Relaxed structures from a DFT study of AlN (P63mc); wurtzite structure, under a constant hydrostatic pressure of 4 GPa, in shear on (0001) along [1-100]

They can include metastable forms, forms that only their symmetry keeps from distorting, and reference structures, such as a clean host or a free molecule. Many lattices were held, and may come from another functional.

The crystal (AlN), relaxed in r2SCAN with the lattice free, under a hydrostatic pressure of 4 GPa:
{"group": "P6_3mc", "cell": {"a": 3.087, "c": 4.942}, "sites": [["Al", "2b", "1/3", "2/3", 0.9975], ["N", "2b", "1/3", "2/3", 0.3795]]}

The crystal (AlN), relaxed in r2SCAN with its shear strain held at 1.4% and its other strains free, under a hydrostatic pressure of 4 GPa:
{"group": "Cm", "cell": {"a": 5.346, "b": 3.087, "c": 4.942, "beta": 90.8}, "sites": [["Al", "2a", 0.1662, 0.5, 0.5024], ["Al", "2a", 0.3329, 0, 0.0024], ["N", "2a", 0.1672, 0.5, 0.1206], ["N", "2a", 0.3338, 0, 0.6206]]}

The crystal (AlN), relaxed in r2SCAN with its shear strain held at 3.5% and its other strains free, under a hydrostatic pressure of 4 GPa:
{"group": "Cm", "cell": {"a": 5.341, "b": 3.088, "c": 4.948, "beta": 92.0}, "sites": [["Al", "2a", 0.1656, 0.5, 0.5022], ["Al", "2a", 0.3321, 0, 0.0022], ["N", "2a", 0.1681, 0.5, 0.1208], ["N", "2a", 0.3342, 0, 0.6208]]}

The crystal (AlN), relaxed in r2SCAN with its shear strain held at 7% and its other strains free, under a hydrostatic pressure of 4 GPa:
{"group": "Cm", "cell": {"a": 5.323, "b": 3.091, "c": 4.968, "beta": 93.99}, "sites": [["Al", "2a", 0.1644, 0.5, 0.5016], ["Al", "2a", 0.3309, 0, 0.0015], ["N", "2a", 0.1703, 0.5, 0.1215], ["N", "2a", 0.3344, 0, 0.6214]]}

The crystal (AlN), relaxed in r2SCAN with its shear strain held at 10.5% and its other strains free, under a hydrostatic pressure of 4 GPa:
{"group": "Cm", "cell": {"a": 5.296, "b": 3.094, "c": 4.998, "beta": 95.96}, "sites": [["Al", "2a", 0.1631, 0.5, 0.5006], ["Al", "2a", 0.3296, 0, 0.0004], ["N", "2a", 0.1731, 0.5, 0.1227], ["N", "2a", 0.3342, 0, 0.6223]]}

The crystal (AlN), relaxed in r2SCAN with its shear strain held at 14% and its other strains free, under a hydrostatic pressure of 4 GPa:
{"group": "Cm", "cell": {"a": 5.261, "b": 3.098, "c": 5.036, "beta": 97.9}, "sites": [["Al", "2a", 0.1616, 0.5, 0.4993], ["Al", "2a", 0.3282, 0, 0.9989], ["N", "2a", 0.1767, 0.5, 0.1244], ["N", "2a", 0.3335, 0, 0.6234]]}

The crystal (AlN), relaxed in r2SCAN with its shear strain held at 17.5% and its other strains free, under a hydrostatic pressure of 4 GPa:
{"group": "Cm", "cell": {"a": 5.22, "b": 3.103, "c": 5.082, "beta": 99.8}, "sites": [["Al", "2a", 0.1595, 0.5, 0.4978], ["Al", "2a", 0.3271, 0, 0.9971], ["N", "2a", 0.1811, 0.5, 0.1265], ["N", "2a", 0.3322, 0, 0.6246]]}

The crystal (AlN), relaxed in r2SCAN with its shear strain held at 21% and its other strains free, under a hydrostatic pressure of 4 GPa:
{"group": "Cm", "cell": {"a": 5.179, "b": 3.106, "c": 5.127, "beta": 101.68}, "sites": [["Al", "2a", 0.1565, 0.5, 0.496], ["Al", "2a", 0.3263, 0, 0.9953], ["N", "2a", 0.1867, 0.5, 0.1289], ["N", "2a", 0.3305, 0, 0.6258]]}

The crystal (AlN), relaxed in r2SCAN with its shear strain held at 24.5% and its other strains free, under a hydrostatic pressure of 4 GPa:
{"group": "Cm", "cell": {"a": 5.134, "b": 3.106, "c": 5.179, "beta": 103.52}, "sites": [["Al", "2a", 0.1525, 0.5, 0.494], ["Al", "2a", 0.326, 0, 0.993], ["N", "2a", 0.1932, 0.5, 0.1319], ["N", "2a", 0.3283, 0, 0.6271]]}

The crystal (AlN), relaxed in r2SCAN with its shear strain held at 31.5% and its other strains free, under a hydrostatic pressure of 4 GPa:
{"group": "Cm", "cell": {"a": 5.057, "b": 3.087, "c": 5.286, "beta": 107.13}, "sites": [["Al", "2a", 0.137, 0.5, 0.4885], ["Al", "2a", 0.3292, 0, 0.9878], ["N", "2a", 0.2119, 0.5, 0.14], ["N", "2a", 0.3218, 0, 0.6297]]}

The crystal (AlN), relaxed in r2SCAN with its shear strain held at 28% and its other strains free, under a hydrostatic pressure of 4 GPa:
{"group": "Cm", "cell": {"a": 5.092, "b": 3.101, "c": 5.232, "beta": 105.33}, "sites": [["Al", "2a", 0.1463, 0.5, 0.4915], ["Al", "2a", 0.3267, 0, 0.9904], ["N", "2a", 0.2015, 0.5, 0.1356], ["N", "2a", 0.3255, 0, 0.6285]]}

The crystal (AlN), relaxed in PBEsol with the lattice free, under a hydrostatic pressure of 4 GPa:
{"group": "P6_3mc", "cell": {"a": 3.096, "c": 4.948}, "sites": [["Al", "2b", "1/3", "2/3", 0.9973], ["N", "2b", "1/3", "2/3", 0.3797]]}

The crystal (AlN), relaxed in PBEsol with its shear strain held at 1.4% and its other strains free, under a hydrostatic pressure of 4 GPa:
{"group": "Cm", "cell": {"a": 5.361, "b": 3.096, "c": 4.949, "beta": 90.8}, "sites": [["Al", "2a", 0.1662, 0.5, 0.5027], ["Al", "2a", 0.3328, 0, 0.0027], ["N", "2a", 0.1672, 0.5, 0.1203], ["N", "2a", 0.3338, 0, 0.6203]]}

The crystal (AlN), relaxed in PBEsol with its shear strain held at 3.5% and its other strains free, under a hydrostatic pressure of 4 GPa:
{"group": "Cm", "cell": {"a": 5.356, "b": 3.097, "c": 4.955, "beta": 92.0}, "sites": [["Al", "2a", 0.1655, 0.5, 0.5024], ["Al", "2a", 0.3321, 0, 0.0024], ["N", "2a", 0.1682, 0.5, 0.1206], ["N", "2a", 0.3342, 0, 0.6206]]}

The crystal (AlN), relaxed in PBEsol with its shear strain held at 7% and its other strains free, under a hydrostatic pressure of 4 GPa:
{"group": "Cm", "cell": {"a": 5.336, "b": 3.099, "c": 4.977, "beta": 93.99}, "sites": [["Al", "2a", 0.1643, 0.5, 0.5017], ["Al", "2a", 0.3307, 0, 0.0016], ["N", "2a", 0.1704, 0.5, 0.1214], ["N", "2a", 0.3346, 0, 0.6213]]}

The crystal (AlN), relaxed in PBEsol with its shear strain held at 10.5% and its other strains free, under a hydrostatic pressure of 4 GPa:
{"group": "Cm", "cell": {"a": 5.308, "b": 3.103, "c": 5.007, "beta": 95.96}, "sites": [["Al", "2a", 0.1628, 0.5, 0.5006], ["Al", "2a", 0.3294, 0, 0.0004], ["N", "2a", 0.1735, 0.5, 0.1227], ["N", "2a", 0.3343, 0, 0.6222]]}

The crystal (AlN), relaxed in PBEsol with its shear strain held at 14% and its other strains free, under a hydrostatic pressure of 4 GPa:
{"group": "Cm", "cell": {"a": 5.27, "b": 3.107, "c": 5.046, "beta": 97.89}, "sites": [["Al", "2a", 0.1611, 0.5, 0.4993], ["Al", "2a", 0.328, 0, 0.9988], ["N", "2a", 0.1773, 0.5, 0.1245], ["N", "2a", 0.3336, 0, 0.6234]]}

The crystal (AlN), relaxed in PBEsol with its shear strain held at 17.5% and its other strains free, under a hydrostatic pressure of 4 GPa:
{"group": "Cm", "cell": {"a": 5.228, "b": 3.111, "c": 5.091, "beta": 99.79}, "sites": [["Al", "2a", 0.1588, 0.5, 0.4975], ["Al", "2a", 0.3267, 0, 0.997], ["N", "2a", 0.182, 0.5, 0.1267], ["N", "2a", 0.3324, 0, 0.6247]]}

The crystal (AlN), relaxed in PBEsol with its shear strain held at 21% and its other strains free, under a hydrostatic pressure of 4 GPa:
{"group": "Cm", "cell": {"a": 5.183, "b": 3.114, "c": 5.139, "beta": 101.67}, "sites": [["Al", "2a", 0.1556, 0.5, 0.4956], ["Al", "2a", 0.3259, 0, 0.9948], ["N", "2a", 0.1879, 0.5, 0.1295], ["N", "2a", 0.3307, 0, 0.6261]]}

The crystal (AlN), relaxed in PBEsol with its shear strain held at 24.5% and its other strains free, under a hydrostatic pressure of 4 GPa:
{"group": "Cm", "cell": {"a": 5.138, "b": 3.113, "c": 5.189, "beta": 103.51}, "sites": [["Al", "2a", 0.1511, 0.5, 0.4934], ["Al", "2a", 0.3255, 0, 0.9925], ["N", "2a", 0.1949, 0.5, 0.1328], ["N", "2a", 0.3285, 0, 0.6274]]}

The crystal (AlN), relaxed in PBEsol with its shear strain held at 31.5% and its other strains free, under a hydrostatic pressure of 4 GPa:
{"group": "Cm", "cell": {"a": 5.061, "b": 3.09, "c": 5.296, "beta": 107.12}, "sites": [["Al", "2a", 0.135, 0.5, 0.4874], ["Al", "2a", 0.3285, 0, 0.987], ["N", "2a", 0.2141, 0.5, 0.1416], ["N", "2a", 0.3225, 0, 0.6301]]}

The crystal (AlN), relaxed in PBEsol with its shear strain held at 28% and its other strains free, under a hydrostatic pressure of 4 GPa:
{"group": "Cm", "cell": {"a": 5.095, "b": 3.106, "c": 5.242, "beta": 105.32}, "sites": [["Al", "2a", 0.1445, 0.5, 0.4906], ["Al", "2a", 0.3262, 0, 0.9898], ["N", "2a", 0.2034, 0.5, 0.1368], ["N", "2a", 0.3259, 0, 0.6288]]}

The crystal (AlN), relaxed in RPBE with the lattice free, under a hydrostatic pressure of 4 GPa:
{"group": "P6_3mc", "cell": {"a": 3.126, "c": 5.006}, "sites": [["Al", "2b", "1/3", "2/3", 0.9976], ["N", "2b", "1/3", "2/3", 0.3794]]}

The crystal (AlN), relaxed in RPBE with its shear strain held at 1.4% and its other strains free, under a hydrostatic pressure of 4 GPa:
{"group": "Cm", "cell": {"a": 5.412, "b": 3.126, "c": 5.007, "beta": 90.8}, "sites": [["Al", "2a", 0.1662, 0.5, 0.5024], ["Al", "2a", 0.3328, 0, 0.0024], ["N", "2a", 0.1672, 0.5, 0.1206], ["N", "2a", 0.3338, 0, 0.6206]]}

The crystal (AlN), relaxed in RPBE with its shear strain held at 3.5% and its other strains free, under a hydrostatic pressure of 4 GPa:
{"group": "Cm", "cell": {"a": 5.407, "b": 3.126, "c": 5.013, "beta": 92.0}, "sites": [["Al", "2a", 0.1655, 0.5, 0.5022], ["Al", "2a", 0.3322, 0, 0.0022], ["N", "2a", 0.1681, 0.5, 0.1208], ["N", "2a", 0.3342, 0, 0.6208]]}

The crystal (AlN), relaxed in RPBE with its shear strain held at 7% and its other strains free, under a hydrostatic pressure of 4 GPa:
{"group": "Cm", "cell": {"a": 5.389, "b": 3.129, "c": 5.033, "beta": 93.99}, "sites": [["Al", "2a", 0.1645, 0.5, 0.5015], ["Al", "2a", 0.3309, 0, 0.0015], ["N", "2a", 0.1702, 0.5, 0.1216], ["N", "2a", 0.3345, 0, 0.6215]]}

The crystal (AlN), relaxed in RPBE with its shear strain held at 10.5% and its other strains free, under a hydrostatic pressure of 4 GPa:
{"group": "Cm", "cell": {"a": 5.362, "b": 3.132, "c": 5.063, "beta": 95.96}, "sites": [["Al", "2a", 0.1631, 0.5, 0.5006], ["Al", "2a", 0.3296, 0, 0.0004], ["N", "2a", 0.1731, 0.5, 0.1228], ["N", "2a", 0.3342, 0, 0.6223]]}

The crystal (AlN), relaxed in RPBE with its shear strain held at 14% and its other strains free, under a hydrostatic pressure of 4 GPa:
{"group": "Cm", "cell": {"a": 5.327, "b": 3.137, "c": 5.102, "beta": 97.9}, "sites": [["Al", "2a", 0.1615, 0.5, 0.4993], ["Al", "2a", 0.3283, 0, 0.9989], ["N", "2a", 0.1768, 0.5, 0.1244], ["N", "2a", 0.3333, 0, 0.6234]]}

The crystal (AlN), relaxed in RPBE with its shear strain held at 17.5% and its other strains free, under a hydrostatic pressure of 4 GPa:
{"group": "Cm", "cell": {"a": 5.286, "b": 3.141, "c": 5.146, "beta": 99.8}, "sites": [["Al", "2a", 0.1594, 0.5, 0.4977], ["Al", "2a", 0.3272, 0, 0.9973], ["N", "2a", 0.1813, 0.5, 0.1264], ["N", "2a", 0.3321, 0, 0.6246]]}

The crystal (AlN), relaxed in RPBE with its shear strain held at 21% and its other strains free, under a hydrostatic pressure of 4 GPa:
{"group": "Cm", "cell": {"a": 5.242, "b": 3.145, "c": 5.194, "beta": 101.68}, "sites": [["Al", "2a", 0.1566, 0.5, 0.496], ["Al", "2a", 0.3263, 0, 0.9953], ["N", "2a", 0.1869, 0.5, 0.1288], ["N", "2a", 0.3302, 0, 0.6259]]}

The crystal (AlN), relaxed in RPBE with its shear strain held at 24.5% and its other strains free, under a hydrostatic pressure of 4 GPa:
{"group": "Cm", "cell": {"a": 5.197, "b": 3.146, "c": 5.247, "beta": 103.52}, "sites": [["Al", "2a", 0.1529, 0.5, 0.4941], ["Al", "2a", 0.3258, 0, 0.993], ["N", "2a", 0.1933, 0.5, 0.1318], ["N", "2a", 0.328, 0, 0.6271]]}

The crystal (AlN), relaxed in RPBE with its shear strain held at 31.5% and its other strains free, under a hydrostatic pressure of 4 GPa:
{"group": "Cm", "cell": {"a": 5.122, "b": 3.127, "c": 5.355, "beta": 107.13}, "sites": [["Al", "2a", 0.1374, 0.5, 0.4889], ["Al", "2a", 0.329, 0, 0.9878], ["N", "2a", 0.2118, 0.5, 0.1397], ["N", "2a", 0.3218, 0, 0.6296]]}

The crystal (AlN), relaxed in RPBE with its shear strain held at 28% and its other strains free, under a hydrostatic pressure of 4 GPa:
{"group": "Cm", "cell": {"a": 5.157, "b": 3.14, "c": 5.3, "beta": 105.34}, "sites": [["Al", "2a", 0.1465, 0.5, 0.4917], ["Al", "2a", 0.3266, 0, 0.9905], ["N", "2a", 0.2015, 0.5, 0.1355], ["N", "2a", 0.3254, 0, 0.6284]]}

The crystal (AlN), relaxed in RPBE with its shear strain held at 35% and its other strains free, under a hydrostatic pressure of 4 GPa:
{"group": "Cm", "cell": {"a": 5.103, "b": 3.097, "c": 5.414, "beta": 108.88}, "sites": [["Al", "2a", 0.1627, 0.5, 0.0148], ["Al", "2a", 0.3799, 0, 0.5146], ["N", "2a", 0.1856, 0.5, 0.3698], ["N", "2a", 0.2718, 0, 0.8548]]}
